Relaxed structures from a DFT study of randomly placed Al atoms on Ru sites in RuAl (Pm-3m); 11.8 per 100 lattice sites, or 24% of the Ru sites

They can include metastable forms, forms that only their symmetry keeps from distorting, and reference structures, such as a clean host or a free molecule. Many lattices were held, and may come from another functional. Learned potentials proposed many of the starting structures, and made any amorphous part.

A periodic cell (131 Al and 81 Ru atoms), relaxed in PBEsol with the lattice free:
212
Lattice="-0.004 -12.0518 5.9838 3.0353 -6.0302 -11.9782 15.1158 3.0124 2.9807" pbc="T T T"
Ru 3.057 -5.989 -11.824
Al 4.691 -7.464 -10.543
Al 10.691 -4.534 -10.448
Al 3.13 -9 -9.065
Ru 9.112 -6.016 -9.1
Ru 6.038 -9.065 -9.026
Ru 12.113 -6.03 -9.021
Ru 6.049 -6.02 -8.876
Ru 2.945 -6.215 -8.813
Al 7.737 -7.567 -7.691
Al 4.48 -4.531 -7.674
Al 7.692 -4.515 -7.658
Al 4.596 -13.64 -7.573
Al 4.595 -10.624 -7.602
Al 7.606 -10.584 -7.623
Al 10.547 -10.359 -7.579
Al 4.725 -7.553 -7.553
Al 10.631 -4.613 -7.575
Al 16.567 -4.561 -7.584
Al 10.568 -7.532 -7.549
Al 13.486 -7.439 -7.513
Al 13.52 -4.598 -7.535
Ru 9.172 -12.121 -6.108
Ru 8.968 -9.072 -6.082
Ru 12.125 -9.109 -6.054
Ru 3.147 -8.764 -6.086
Al 3.017 -6.062 -6.096
Al 15.066 -2.974 -6.084
Ru 6.122 -15.042 -5.963
Al 11.947 -12.08 -6.043
Ru 6.057 -11.934 -6.028
Al 6.143 -9.148 -6.023
Ru 18.071 -8.992 -5.975
Al 6.257 -5.968 -5.979
Ru 8.949 -5.952 -6.015
Ru 12.013 -6.038 -6.004
Ru 3.13 -3.19 -6.004
Al 5.914 -3.015 -6.044
Al 3.154 -12.139 -5.936
Al 15.157 -8.881 -5.881
Ru 15.076 -6.12 -5.919
Al 9.255 -3.062 -5.921
Ru 12.02 -3.047 -5.921
Ru 3.016 -14.924 -5.838
Al 16.643 -1.387 -4.596
Al 4.632 -16.588 -4.509
Al 13.534 -13.679 -4.462
Al 4.819 -13.512 -4.504
Al 7.515 -13.511 -4.501
Al 7.625 -10.591 -4.495
Al 16.681 -10.56 -4.458
Al 13.56 -10.505 -4.464
Al 10.563 -10.411 -4.54
Al 10.539 -7.567 -4.518
Al 13.32 -7.563 -4.547
Al 13.445 -4.576 -4.528
Al 16.443 -4.593 -4.478
Al 13.444 -1.374 -4.469
Al 7.494 -16.599 -4.417
Al 10.61 -13.626 -4.444
Al 4.552 -10.52 -4.361
Al 4.643 -7.614 -4.416
Al 7.695 -7.604 -4.382
Al 16.823 -7.447 -4.413
Al 10.662 -4.653 -4.361
Al 1.524 -4.394 -4.423
Al 10.707 -1.411 -4.382
Al 4.529 -4.466 -4.326
Al 7.597 -4.508 -4.311
Al 3.078 -14.806 -3.112
Ru 3.046 -12.159 -3.118
Ru 12.098 -12.021 -3.093
Ru 15.128 -8.9 -3.148
Ru 5.996 -6.018 -3.073
Ru 9.11 -3.012 -3.082
Ru 12.05 -15.051 -2.965
Ru 9.069 -14.963 -3.005
Ru 6.141 -12.006 -2.989
Ru 9.076 -9.184 -2.997
Ru 12.082 -9.067 -3.018
Ru 3.033 -8.96 -3.037
Ru 6.09 -9.05 -3.018
Al 14.934 -6.261 -3.019
Ru 9.071 -6.099 -3.005
Ru 6.02 -15.047 -2.89
Ru 15.1 -14.945 -2.853
Al 15.062 -12.185 -2.876
Al 9.109 -12.011 -2.898
Al 2.95 -6.227 -2.851
Ru 12.175 -6.065 -2.943
Al 14.999 -2.887 -2.896
Ru 12.218 -3.007 -2.832
Ru 6.007 -2.934 -2.807
Al 2.985 -2.821 -2.823
Al 10.506 -4.661 -1.582
Al 10.513 -1.465 -1.625
Al 13.366 -13.567 -1.466
Al 16.805 -13.601 -1.455
Al 7.486 -13.528 -1.499
Al 10.721 -13.546 -1.497
Al 4.582 -13.36 -1.504
Al 1.523 -10.575 -1.535
Al 4.533 -10.537 -1.486
Al 16.437 -10.426 -1.535
Al 7.555 -7.571 -1.476
Al 10.596 -7.563 -1.493
Al 4.591 -4.657 -1.463
Al 16.57 -4.663 -1.532
Al 7.657 -4.613 -1.538
Al 7.738 -1.47 -1.481
Al 7.497 -10.487 -1.393
Al 10.678 -10.474 -1.422
Al 13.516 -10.451 -1.443
Al 1.364 -7.685 -1.418
Al 4.659 -7.656 -1.404
Al 13.455 -7.643 -1.374
Al 16.698 -7.542 -1.449
Al 13.568 -4.636 -1.43
Al 1.387 -4.521 -1.391
Al 1.416 -1.351 -1.359
Al 4.551 -1.317 -1.401
Al 13.628 -1.346 -1.403
Ru 2.99 -6.074 -0.171
Ru 3.092 -2.99 -0.171
Ru 9.091 -12.184 -0.118
Ru 15.109 -12.158 -0.142
Ru 3.02 -12.119 -0.063
Ru 2.975 -9.077 -0.068
Ru 9.11 -9.068 -0.056
Ru 15.115 -9.04 -0.056
Ru 15.114 -6.075 -0.13
Ru 9.206 -3.011 -0.059
Ru 15.215 -3.019 -0.119
Ru 6.103 0.208 -0.114
Ru 12.074 -12.024 0.002
Ru 9.051 -6.071 -0.008
Al 6.061 -3.063 -0.004
Al 11.984 -3.141 -0.045
Ru 3.061 0.048 0.009
Ru 9.206 0.064 -0.044
Ru 15.212 0.059 0.014
Al 12.013 0.23 0.028
Ru 6.084 -12.115 0.138
Ru 6.039 -9.083 0.081
Ru 12.066 -9.027 0.071
Ru 6.06 -5.981 0.129
Ru 12.065 -5.94 0.066
Al 1.44 -13.491 1.375
Al 4.446 -13.503 1.447
Al 4.382 -10.538 1.4
Al 7.692 -10.506 1.387
Al 4.416 -7.641 1.415
Al 7.636 -7.643 1.401
Al 1.563 -4.631 1.387
Al 4.323 -4.558 1.4
Al 7.785 -4.505 1.437
Al 7.625 -13.572 1.525
Al 1.495 -10.57 1.474
Al 10.585 -10.538 1.496
Al 13.614 -10.54 1.487
Al 16.532 -10.509 1.5
Al 1.481 -7.575 1.46
Al 10.573 -7.537 1.514
Al 13.579 -7.528 1.491
Al 13.735 -4.674 1.46
Al 4.485 -1.409 1.488
Al 7.662 -1.426 1.454
Al 10.468 -1.439 1.499
Al 13.75 -1.417 1.457
Al 10.445 -4.719 1.55
Al 10.511 1.634 1.613
Al 13.684 1.621 1.602
Ru 6.048 -3.096 2.716
Al 6.087 -6.016 2.82
Ru 15.157 -12.157 2.942
Ru 9.047 -12.041 2.922
Ru 9.032 -9.035 2.94
Ru 15.127 -9.039 2.914
Ru 3.038 -6.055 2.945
Ru 9.156 -3.015 2.947
Al 12.116 -3.031 2.911
Ru 12.105 -0.049 2.898
Ru 2.995 -12.159 2.967
Al 6.096 -11.979 2.953
Ru 5.994 -9.209 3.043
Ru 2.972 -9.076 2.963
Ru 12.113 -9.043 2.989
Ru 15.087 -6.095 3
Ru 14.99 -3.018 2.953
Ru 8.926 -6.059 3.127
Ru 12.069 -5.934 3.147
Ru 15.154 0.035 3.097
Ru 12.127 -11.995 3.16
Al 4.315 -10.551 4.42
Al 10.515 -10.407 4.382
Al 13.718 -10.445 4.42
Al 7.521 -7.704 4.376
Al 10.575 -7.654 4.357
Al 13.695 -7.661 4.402
Al 4.417 -7.547 4.42
Al 13.756 -4.559 4.446
Al 10.494 -4.513 4.446
Al 13.635 -1.431 4.426
Al 1.479 -10.52 4.517
Al 7.756 -10.526 4.457
Al 12.196 -6.157 5.884
Al 5.969 -9.1 5.952
Ru 15.132 -9.051 5.997
Ru 9.037 -8.969 5.982
Ru 12.09 -9.013 6.032
Ru 14.988 -6.037 6.039
Al 13.747 -7.653 7.544

A periodic cell (131 Al and 81 Ru atoms), relaxed in PBEsol with the lattice free:
212
Lattice="-3.0247 5.9898 -12.0379 3.0311 -11.9866 -6.0241 -15.1282 -2.9913 0.003" pbc="T T T"
Al -4.499 -7.618 -16.7
Al -13.653 -7.508 -16.668
Al -10.415 -7.492 -16.697
Al -7.678 -7.573 -16.568
Al -1.676 -4.592 -16.643
Al -4.509 -4.386 -16.555
Al -11.975 -9.146 -15.094
Ru -9.214 -8.987 -15.075
Ru -3.226 -6.177 -15.052
Al -15.313 -6.074 -15.079
Ru 0.009 -5.807 -15.06
Al -11.866 -5.98 -15.043
Ru -9.125 -5.892 -15.044
Ru -6.14 -3.112 -15.034
Ru -2.963 -3.08 -14.994
Al -12.126 -2.93 -14.98
Al -5.991 -6.039 -14.909
Ru -15.085 -3.142 -14.948
Al -8.923 -3.087 -14.91
Al -16.766 -1.35 -13.638
Al -13.664 -1.329 -13.571
Al -13.707 -10.531 -13.486
Al -13.53 -7.635 -13.507
Al -7.649 -7.601 -13.485
Al -1.738 -4.726 -13.544
Al -13.632 -4.55 -13.457
Al -4.537 -1.526 -13.505
Al -1.662 -1.509 -13.529
Al -10.515 -1.39 -13.459
Al -7.453 -1.404 -13.458
Al -10.674 1.407 -13.485
Al -7.532 1.437 -13.462
Al -10.449 -7.539 -13.402
Al -1.431 -7.431 -13.44
Al -4.48 -4.438 -13.405
Al -4.437 1.379 -13.449
Al -4.537 -7.63 -13.343
Al -10.511 -4.522 -13.327
Al -7.516 -4.528 -13.324
Ru -9.068 3.064 -12.161
Ru -6.075 -9.165 -12.052
Ru -2.985 -9.214 -12.122
Ru -12.04 -9.08 -12.112
Ru -6.069 -6.09 -12.114
Ru -12.138 -6.049 -12.122
Ru -9.048 -2.952 -12.108
Al -15.221 -2.807 -12.056
Ru -12.107 -0.053 -12.07
Ru -15.203 -0.034 -12.091
Ru -9.041 0.053 -12.052
Ru -12.096 2.949 -12.072
Ru -6.009 2.989 -12.114
Ru -3.074 3.032 -12.079
Ru -9.064 -9.054 -12.025
Ru 0.005 -9.01 -12.033
Al -15.23 -6.239 -11.971
Ru -3.079 -6.133 -12.005
Ru -9.036 -6.036 -12.009
Ru 0 -5.885 -12.045
Ru -12.148 -2.997 -12.049
Ru -6.011 -2.984 -12.013
Ru -6.009 0.048 -12.014
Ru -2.877 0.004 -12.022
Ru -2.887 -3.041 -11.884
Ru -15.125 2.961 -11.901
Al -13.546 -4.537 -10.658
Al -13.508 1.395 -10.653
Al -10.47 -10.517 -10.555
Al -13.703 -10.42 -10.646
Al -10.502 -4.586 -10.603
Al -4.647 -4.64 -10.624
Al -10.466 -1.385 -10.636
Al -4.575 -1.378 -10.617
Al -13.69 -1.298 -10.576
Al -16.782 1.486 -10.612
Al -10.583 1.507 -10.553
Al -7.599 1.496 -10.589
Al -4.441 1.456 -10.608
Al -4.516 4.618 -10.642
Al -7.684 -10.415 -10.514
Al -4.482 -10.434 -10.502
Al -13.361 -7.7 -10.532
Al -4.594 -7.564 -10.518
Al -10.553 -7.537 -10.522
Al -7.554 -7.527 -10.522
Al -1.5 -7.535 -10.544
Al -1.662 -4.77 -10.528
Al -7.545 -4.495 -10.53
Al -7.528 -1.437 -10.538
Al -1.547 -1.412 -10.502
Al -1.617 1.648 -10.439
Al -12.127 -2.88 -9.273
Al -14.99 -6.044 -9.151
Ru -15.047 -3.002 -9.158
Ru -6.068 -9.137 -9.055
Ru -3.009 -8.98 -9.059
Ru 0.132 -8.996 -9.074
Ru 0.016 -5.906 -9.056
Ru -9.115 -2.979 -9.11
Al -3.166 -3.048 -9.127
Ru -5.923 -2.935 -9.067
Ru -3.154 3.108 -9.054
Ru -9.072 3.154 -9.087
Al -12.227 -11.96 -9.011
Ru -9.081 -9.011 -8.99
Ru -6.069 -5.994 -9.04
Ru -12.099 -0.091 -9.041
Ru -3.008 -0.034 -9.025
Ru -9.059 0.06 -8.982
Ru -15.161 0.168 -9.04
Al -5.914 3.02 -9.022
Ru -8.904 -12.009 -8.942
Ru -12.078 -9.231 -8.911
Ru -12.19 -5.985 -8.944
Ru -9.079 -5.986 -8.942
Ru -3.076 -5.946 -8.874
Ru -6.024 0.167 -8.908
Al -6.062 -11.855 -8.837
Al -10.577 -7.56 -7.689
Al -1.417 -7.544 -7.658
Al -10.549 -4.434 -7.677
Al -7.561 -1.575 -7.676
Al -10.54 -1.497 -7.691
Al -10.701 1.588 -7.674
Al -1.456 -10.356 -7.61
Al -13.571 -7.61 -7.601
Al -7.481 -7.564 -7.64
Al -4.659 -7.539 -7.629
Al -1.459 -4.509 -7.587
Al -13.617 -4.371 -7.629
Al -7.5 -4.375 -7.629
Al -7.677 1.598 -7.64
Al -10.356 -10.545 -7.485
Al -4.461 -10.271 -7.497
Al 1.302 -7.481 -7.513
Al -4.716 -4.474 -7.499
Al -4.512 -1.5 -7.541
Al -13.742 -1.365 -7.549
Al -1.508 -1.376 -7.525
Al -4.296 1.502 -7.539
Al -1.485 1.535 -7.543
Al -10.479 -13.495 -7.439
Al 1.383 -10.513 -7.421
Al -7.642 -10.35 -7.37
Al -13.481 1.35 -7.403
Al -2.993 -12.041 -6.2
Ru -5.936 -11.922 -6.105
Al -12.077 -9.111 -6.074
Al -2.998 -6.067 -6.11
Al -9.035 -6.047 -6.106
Ru -2.942 -3.087 -6.053
Al -5.966 0.049 -6.088
Al -9.233 0.078 -6.137
Ru -12.118 -14.869 -6.032
Ru -0.198 -11.967 -6.029
Ru -12.113 -11.802 -6.022
Ru -6.037 -8.915 -5.981
Ru -0.031 -8.938 -6.008
Ru -3.016 -8.802 -6.016
Ru -6.129 -5.954 -6.04
Al -12.159 -5.928 -6.015
Ru 0.031 -5.868 -6.027
Ru -14.979 -3.047 -6.043
Ru -9.172 -3.004 -6.048
Ru -11.939 -0.185 -5.983
Ru -3.063 -0.056 -6.021
Ru -9.126 -8.817 -5.879
Al -0.045 -2.962 -5.921
Al -12.087 -2.926 -5.927
Ru -6.046 -2.859 -5.941
Ru -15.105 -0.01 -5.9
Ru -9.042 -11.967 -5.849
Al -7.442 -10.436 -4.638
Al -4.505 -10.447 -4.627
Al -7.594 -4.48 -4.568
Al -4.594 -4.516 -4.588
Al -7.677 -1.455 -4.561
Al -1.572 1.428 -4.629
Al -10.551 -10.493 -4.514
Al 1.339 -7.484 -4.516
Al -7.397 -7.447 -4.484
Al -4.55 -7.443 -4.468
Al -1.46 -4.627 -4.475
Al -4.441 -1.493 -4.516
Al -1.499 -1.289 -4.505
Al -1.48 -7.564 -4.379
Al -10.692 -7.509 -4.422
Al -10.497 -4.454 -4.352
Al -13.572 -1.418 -4.418
Al -4.453 1.529 -4.428
Al -13.671 -7.584 -4.34
Al -13.741 -4.352 -4.272
Al -10.545 -1.541 -4.348
Ru -12.152 -5.985 -3.174
Ru -9.038 -6.113 -3.093
Ru -3.049 -5.907 -3.06
Ru -0.175 -2.947 -3.085
Ru -0.017 -6.028 -2.986
Ru -6.042 -5.889 -3.014
Ru -12.093 -2.996 -3
Ru -8.996 -2.995 -3.03
Al -6.183 -2.99 -2.994
Al -2.816 -3.047 -2.981
Ru -15.159 -2.775 -2.969
Ru -3.059 -0.045 -2.993
Ru -6.112 -0.076 -2.935
Al -10.61 -4.511 -1.502
Al -13.658 -4.438 -1.485
Al -4.429 -1.546 -1.544
Al -10.642 -1.602 -1.389
Al -7.69 -1.589 -1.448
Al -1.454 -1.352 -1.428

A periodic cell (131 Al and 81 Ru atoms), relaxed in PBEsol with the lattice free:
212
Lattice="0.0027 -5.969 12.0458 -9.0918 8.9699 6.029 -12.112 -8.9581 -3.0164" pbc="T T T"
Al -10.461 -7.563 -1.515
Al -13.573 -7.506 -1.48
Ru -15.04 -5.925 -0.095
Al -12.094 -5.867 0.003
Ru -9.099 -2.799 0.043
Ru -6.043 -2.752 -0.003
Ru -12.103 -8.883 0.079
Ru -9.121 -5.892 0.096
Al -13.719 -7.499 1.442
Al -10.528 -7.459 1.446
Al -16.543 -4.349 1.429
Al -7.482 -4.347 1.379
Al -13.58 -1.525 1.439
Al -13.811 -4.297 1.533
Al -10.526 -4.347 1.512
Al -4.661 -4.404 1.608
Al -10.751 -1.597 1.64
Al -1.37 -1.566 1.611
Al -4.537 -1.662 1.7
Al -7.595 -1.594 1.687
Al -4.591 1.58 1.736
Ru -3.013 -0.02 2.909
Ru -9.107 0.082 2.89
Ru -12.084 -11.923 3.048
Al -12.008 -9.06 3.043
Ru -9.193 -8.837 3
Ru -15.154 -6.037 2.989
Al -8.87 -5.96 2.968
Ru -6.174 -5.982 3.009
Ru -18.087 -3.062 3.026
Ru -3.007 -3.052 3.016
Ru -15.163 -2.791 3.035
Ru -18.028 -0.023 3.021
Ru -6.064 -0.013 3.042
Ru -12.196 0.075 3.03
Al -9.04 3.054 3.003
Al -12.28 -5.833 3.093
Ru -12.157 -3.11 3.145
Ru -9.113 -3.082 3.053
Ru -6.105 -3.016 3.082
Al -15.232 -0.029 3.114
Ru -6.137 3.017 3.196
Al -4.517 -1.604 4.391
Al -1.485 -1.58 4.398
Al -10.56 -1.421 4.43
Al -4.479 1.498 4.412
Al -4.542 -4.496 4.539
Al -7.684 -1.566 4.463
Al -19.66 -1.47 4.536
Al -7.609 1.414 4.488
Al -13.802 4.64 4.525
Al -7.597 4.671 4.548
Al -10.487 -10.553 4.598
Al -7.484 -7.525 4.592
Al -10.528 -7.443 4.626
Al -10.493 -4.46 4.572
Al -16.588 -4.402 4.621
Al -13.877 -4.425 4.573
Al -7.47 -4.415 4.64
Al -13.612 -1.493 4.553
Al -10.607 1.409 4.558
Al -13.675 1.483 4.614
Al -16.72 1.626 4.619
Al -10.573 4.614 4.586
Al -13.574 -10.627 4.688
Al -13.712 -7.415 4.66
Al -16.748 -1.546 4.654
Ru -15.184 -8.985 5.895
Ru -12.099 -8.983 5.86
Ru -12.141 -5.886 5.897
Ru -9.101 3.02 5.946
Ru -9.076 -8.946 5.972
Ru -9.06 -5.944 5.977
Ru -18.172 -2.992 6.018
Al -12.077 -2.978 6.04
Ru -3.007 -2.797 6.048
Al -6.062 -0.171 6.039
Ru -18.166 0.031 6.035
Ru -15.134 0.002 5.952
Ru -9.029 0.014 5.996
Ru -15.076 3.072 5.995
Al -5.999 3.146 5.984
Ru -9.071 6.038 6.033
Ru -6.021 -5.967 6.144
Ru -15.121 -2.955 6.098
Ru -9.182 -2.949 6.073
Ru -6.041 -2.853 6.06
Al -3.052 -0.082 6.149
Ru -12.147 -0.009 6.089
Ru -12.133 6.011 6.057
Ru -12.072 -12.073 6.18
Ru -15.179 -5.967 6.153
Al -12.176 3.065 6.169
Al -10.468 -10.359 7.42
Al -13.648 -10.323 7.402
Al -13.529 -7.562 7.428
Al -16.783 -7.522 7.412
Al -7.657 -7.538 7.404
Al -7.598 -4.43 7.35
Al -4.444 -4.407 7.444
Al -16.585 1.414 7.446
Al -10.601 -7.474 7.474
Al -10.596 -4.644 7.5
Al -13.618 -4.466 7.533
Al -16.755 -4.437 7.492
Al -7.645 -1.55 7.542
Al -19.586 -1.534 7.456
Al -16.676 -1.46 7.548
Al -10.516 -1.382 7.469
Al -10.486 1.44 7.462
Al -7.644 1.468 7.508
Al -10.571 4.636 7.507
Al -7.564 4.652 7.488
Al -1.604 -4.382 7.566
Al -19.563 -4.334 7.561
Al -13.792 -1.495 7.566
Al -13.82 1.501 7.557
Al -4.564 -1.686 7.723
Al -4.549 1.589 7.651
Al -6.096 -6.008 8.847
Ru -6.109 -0.038 8.844
Al -11.943 -11.871 8.947
Ru -12.022 -2.889 8.936
Ru -12.026 2.897 8.889
Ru -6.207 2.986 8.935
Ru -12.109 -9.113 8.97
Ru -15.176 -8.903 8.974
Ru -9.09 -8.877 9.005
Ru -6.065 -8.847 8.969
Ru -18.331 -5.994 8.985
Al -15.116 -6.034 9.013
Ru -12.13 -5.996 8.97
Al -9.119 -3.063 9.023
Ru -18.13 -2.932 9.041
Al -12.156 0.012 9.026
Al -9.059 3.118 9.019
Ru -9.085 -11.91 9.072
Ru -3.053 -6.02 9.072
Ru -8.96 -5.832 9.127
Ru -6.187 -3.117 9.063
Ru -15.123 -0.025 9.067
Ru -9.106 -0.042 9.056
Ru -9.059 5.876 9.09
Ru -15.125 -3.129 9.158
Ru -3.043 -3.029 9.208
Al -4.462 -7.599 10.415
Al -10.694 -7.543 10.42
Al -4.668 -1.407 10.432
Al -7.559 -10.374 10.533
Al -13.71 -10.271 10.524
Al -10.4 -10.304 10.549
Al -13.506 -7.558 10.535
Al -16.788 -7.52 10.534
Al -7.616 -7.545 10.477
Al -16.881 -4.523 10.47
Al -10.71 -4.48 10.541
Al -4.581 -4.51 10.463
Al -1.582 -4.509 10.537
Al -13.415 -4.446 10.51
Al -13.641 -1.536 10.53
Al -16.746 -1.393 10.457
Al -7.47 1.363 10.457
Al -10.634 1.49 10.547
Al -19.576 -4.326 10.565
Al -7.538 -1.494 10.614
Al -13.711 1.595 10.584
Al -10.71 4.599 10.599
Al -7.562 -4.448 10.706
Al -10.538 -1.511 10.666
Ru -15.158 -5.881 11.746
Ru -12.137 -0.004 11.9
Ru -15.145 -8.842 12.005
Ru -18.257 -5.988 12.011
Ru -12.06 -6.026 12.018
Ru -0.041 -5.893 11.975
Al -15.263 -2.988 12.003
Ru -15.149 -0.088 12.013
Ru -6.028 -0.026 11.993
Ru -9.069 0.131 12.008
Ru -12.024 3.019 12.044
Ru -12.096 -9.103 12.06
Al -9.209 -6.069 12.087
Al -2.991 -6.134 12.121
Ru -5.946 -3.085 12.085
Ru -18.047 -2.96 12.093
Ru -12.096 -2.962 12.113
Al -3.197 -2.863 12.057
Al -9.049 2.984 12.061
Al -5.949 -6.065 12.192
Ru -9.065 -3.043 12.229
Al -16.711 -7.469 13.427
Al -13.643 -4.61 13.382
Al -10.581 -1.339 13.422
Al -13.538 1.406 13.438
Al -16.734 -4.521 13.534
Al -10.727 -4.519 13.534
Al -13.689 -1.369 13.48
Al -7.481 -1.421 13.473
Al -19.451 -4.485 13.599
Al -7.444 -4.435 13.639
Al -16.711 -1.398 13.633
Al -10.723 1.4 13.561
Al -7.467 1.366 13.556
Al -4.623 -1.383 13.656
Ru -15.037 -3.092 14.944
Al -12.272 -2.916 14.962
Ru -12.119 -0.152 15.048
Ru -9.09 0.017 15.016
Ru -6.093 -0.013 15.082
Al -8.981 2.995 15.15
Al -10.599 1.369 16.525
Al -7.45 1.452 16.682

A periodic cell (106 Al and 106 Ru atoms), relaxed in PBEsol with the lattice free:
212
Lattice="-0.0019 -11.9013 5.9583 2.9764 -5.9505 -11.9172 14.8801 2.9771 2.9779" pbc="T T T"
Al 4.464 -7.438 -10.428
Ru 2.976 -8.926 -8.938
Ru 5.952 -8.925 -8.938
Ru 2.976 -5.95 -8.938
Ru 8.928 -5.95 -8.938
Ru 5.952 -5.95 -8.938
Ru 11.904 -5.949 -8.939
Al 4.463 -13.389 -7.449
Al 4.463 -10.413 -7.449
Al 7.439 -10.413 -7.449
Al 4.464 -7.438 -7.449
Al 7.44 -7.438 -7.449
Al 10.416 -7.437 -7.449
Al 13.392 -7.437 -7.449
Al 4.464 -4.463 -7.449
Al 7.44 -4.462 -7.449
Al 10.416 -4.462 -7.449
Al 13.392 -4.462 -7.449
Al 16.368 -4.461 -7.45
Ru 2.975 -14.876 -5.959
Ru 5.951 -14.876 -5.959
Ru 2.975 -11.901 -5.959
Ru 5.951 -11.901 -5.959
Ru 8.927 -11.901 -5.959
Ru 11.903 -11.9 -5.959
Ru 2.976 -8.926 -5.959
Ru 5.951 -8.926 -5.959
Ru 8.928 -8.925 -5.959
Ru 11.903 -8.925 -5.96
Ru 14.88 -8.925 -5.96
Ru 2.976 -5.95 -5.959
Ru 5.952 -5.95 -5.959
Ru 8.928 -5.95 -5.959
Ru 11.904 -5.95 -5.96
Ru 14.88 -5.949 -5.96
Ru 2.976 -2.975 -5.959
Ru 5.952 -2.974 -5.958
Ru 8.928 -2.974 -5.959
Ru 11.904 -2.974 -5.959
Ru 14.88 -2.974 -5.96
Al 4.462 -16.364 -4.469
Al 7.438 -16.364 -4.47
Al 4.463 -13.389 -4.469
Al 7.439 -13.388 -4.47
Al 10.415 -13.388 -4.47
Al 13.391 -13.388 -4.47
Al 4.463 -10.413 -4.469
Al 7.439 -10.413 -4.47
Al 10.415 -10.412 -4.47
Al 13.391 -10.412 -4.47
Al 16.367 -10.412 -4.471
Al 4.464 -7.438 -4.469
Al 7.44 -7.437 -4.47
Al 10.416 -7.437 -4.47
Al 13.391 -7.437 -4.47
Al 16.368 -7.437 -4.47
Al 1.488 -4.463 -4.469
Al 4.464 -4.462 -4.469
Al 7.44 -4.462 -4.47
Al 10.416 -4.462 -4.47
Al 13.392 -4.462 -4.47
Al 16.368 -4.461 -4.471
Al 10.416 -1.487 -4.47
Al 13.392 -1.486 -4.47
Al 16.368 -1.486 -4.471
Ru 2.974 -14.876 -2.98
Ru 5.95 -14.876 -2.98
Ru 8.927 -14.876 -2.98
Ru 11.903 -14.875 -2.981
Ru 14.879 -14.875 -2.981
Ru 2.975 -11.901 -2.979
Ru 5.951 -11.901 -2.98
Ru 8.927 -11.9 -2.98
Ru 11.903 -11.901 -2.981
Ru 14.879 -11.9 -2.981
Ru 2.975 -8.926 -2.98
Ru 5.951 -8.925 -2.979
Ru 8.927 -8.925 -2.98
Ru 11.903 -8.925 -2.98
Ru 14.879 -8.925 -2.981
Ru 2.975 -5.95 -2.979
Ru 5.952 -5.95 -2.979
Ru 8.927 -5.95 -2.98
Ru 11.904 -5.95 -2.98
Ru 14.88 -5.949 -2.981
Ru 2.976 -2.975 -2.979
Ru 5.952 -2.974 -2.98
Ru 8.928 -2.974 -2.98
Ru 11.904 -2.974 -2.981
Ru 14.88 -2.974 -2.981
Al 4.463 -13.388 -1.49
Al 7.439 -13.388 -1.49
Al 10.415 -13.388 -1.491
Al 13.391 -13.388 -1.491
Al 16.366 -13.387 -1.491
Al 1.487 -10.413 -1.49
Al 4.463 -10.413 -1.49
Al 7.439 -10.413 -1.49
Al 10.415 -10.413 -1.49
Al 13.391 -10.412 -1.491
Al 16.367 -10.412 -1.491
Al 1.487 -7.438 -1.49
Al 4.463 -7.438 -1.49
Al 7.439 -7.437 -1.49
Al 10.415 -7.437 -1.491
Al 13.391 -7.437 -1.491
Al 16.367 -7.436 -1.491
Al 1.488 -4.463 -1.49
Al 4.464 -4.462 -1.49
Al 7.44 -4.462 -1.49
Al 10.416 -4.462 -1.491
Al 13.392 -4.461 -1.491
Al 16.368 -4.461 -1.491
Al 1.488 -1.487 -1.49
Al 4.464 -1.487 -1.49
Al 7.44 -1.487 -1.49
Al 10.416 -1.486 -1.49
Al 13.392 -1.486 -1.491
Ru 2.974 -11.901 0
Ru 5.951 -11.901 0
Ru 8.926 -11.901 -0.001
Ru 11.903 -11.9 -0.001
Ru 14.878 -11.9 -0.002
Ru 2.975 -8.926 0
Ru 5.951 -8.925 0
Ru 8.927 -8.925 -0.001
Ru 11.903 -8.925 -0.001
Ru 14.879 -8.925 -0.002
Ru 2.975 -5.95 0
Ru 5.951 -5.95 -0.001
Ru 8.927 -5.95 -0.001
Ru 11.903 -5.95 -0.001
Ru 14.879 -5.949 -0.001
Ru 2.976 -2.975 0
Ru 5.952 -2.974 0
Ru 8.928 -2.974 -0.001
Ru 11.904 -2.974 -0.001
Ru 14.88 -2.974 -0.002
Ru 0 0 0
Ru 2.976 0 0
Ru 5.952 0.001 0
Ru 8.928 0.001 -0.001
Ru 11.904 0.001 -0.001
Ru 14.88 0.002 -0.001
Al 1.486 -13.389 1.489
Al 4.463 -13.388 1.489
Al 7.439 -13.388 1.489
Al 1.487 -10.413 1.489
Al 4.463 -10.413 1.489
Al 7.439 -10.413 1.489
Al 10.415 -10.412 1.489
Al 13.391 -10.412 1.488
Al 16.367 -10.412 1.488
Al 1.487 -7.438 1.489
Al 4.463 -7.438 1.489
Al 7.439 -7.437 1.489
Al 10.415 -7.437 1.488
Al 13.391 -7.437 1.488
Al 1.487 -4.463 1.489
Al 4.463 -4.462 1.489
Al 7.439 -4.462 1.489
Al 10.416 -4.462 1.489
Al 13.391 -4.461 1.488
Al 4.464 -1.487 1.489
Al 7.44 -1.487 1.489
Al 10.416 -1.486 1.489
Al 13.392 -1.486 1.488
Al 7.44 1.489 1.489
Al 10.416 1.489 1.488
Al 13.392 1.489 1.488
Ru 2.974 -11.901 2.979
Ru 5.95 -11.901 2.979
Ru 8.926 -11.9 2.978
Ru 11.902 -11.9 2.978
Ru 14.878 -11.9 2.978
Ru 2.974 -8.926 2.979
Ru 5.95 -8.925 2.979
Ru 8.926 -8.925 2.979
Ru 11.903 -8.925 2.978
Ru 14.879 -8.924 2.978
Ru -0.001 -5.951 2.979
Ru 2.975 -5.95 2.979
Ru 5.951 -5.95 2.979
Ru 8.927 -5.95 2.979
Ru 11.903 -5.949 2.978
Ru 14.879 -5.949 2.978
Ru 5.951 -2.975 2.979
Ru 8.928 -2.974 2.978
Ru 11.903 -2.974 2.978
Ru 14.879 -2.974 2.978
Ru 11.904 0.001 2.978
Ru 14.88 0.001 2.978
Al 1.486 -10.413 4.469
Al 4.462 -10.413 4.468
Al 7.438 -10.413 4.468
Al 10.415 -10.412 4.468
Al 13.391 -10.412 4.467
Al 4.463 -7.438 4.469
Al 7.439 -7.437 4.468
Al 10.415 -7.437 4.468
Al 13.391 -7.437 4.467
Al 7.439 -4.462 4.468
Al 10.415 -4.462 4.468
Al 13.391 -4.461 4.467
Al 13.392 -1.486 4.467
Ru 5.95 -8.925 5.958
Ru 8.927 -8.925 5.958
Ru 11.902 -8.925 5.957
Ru 14.878 -8.925 5.957
Ru 11.903 -5.95 5.957
Ru 14.879 -5.949 5.957
Al 13.391 -7.437 7.447
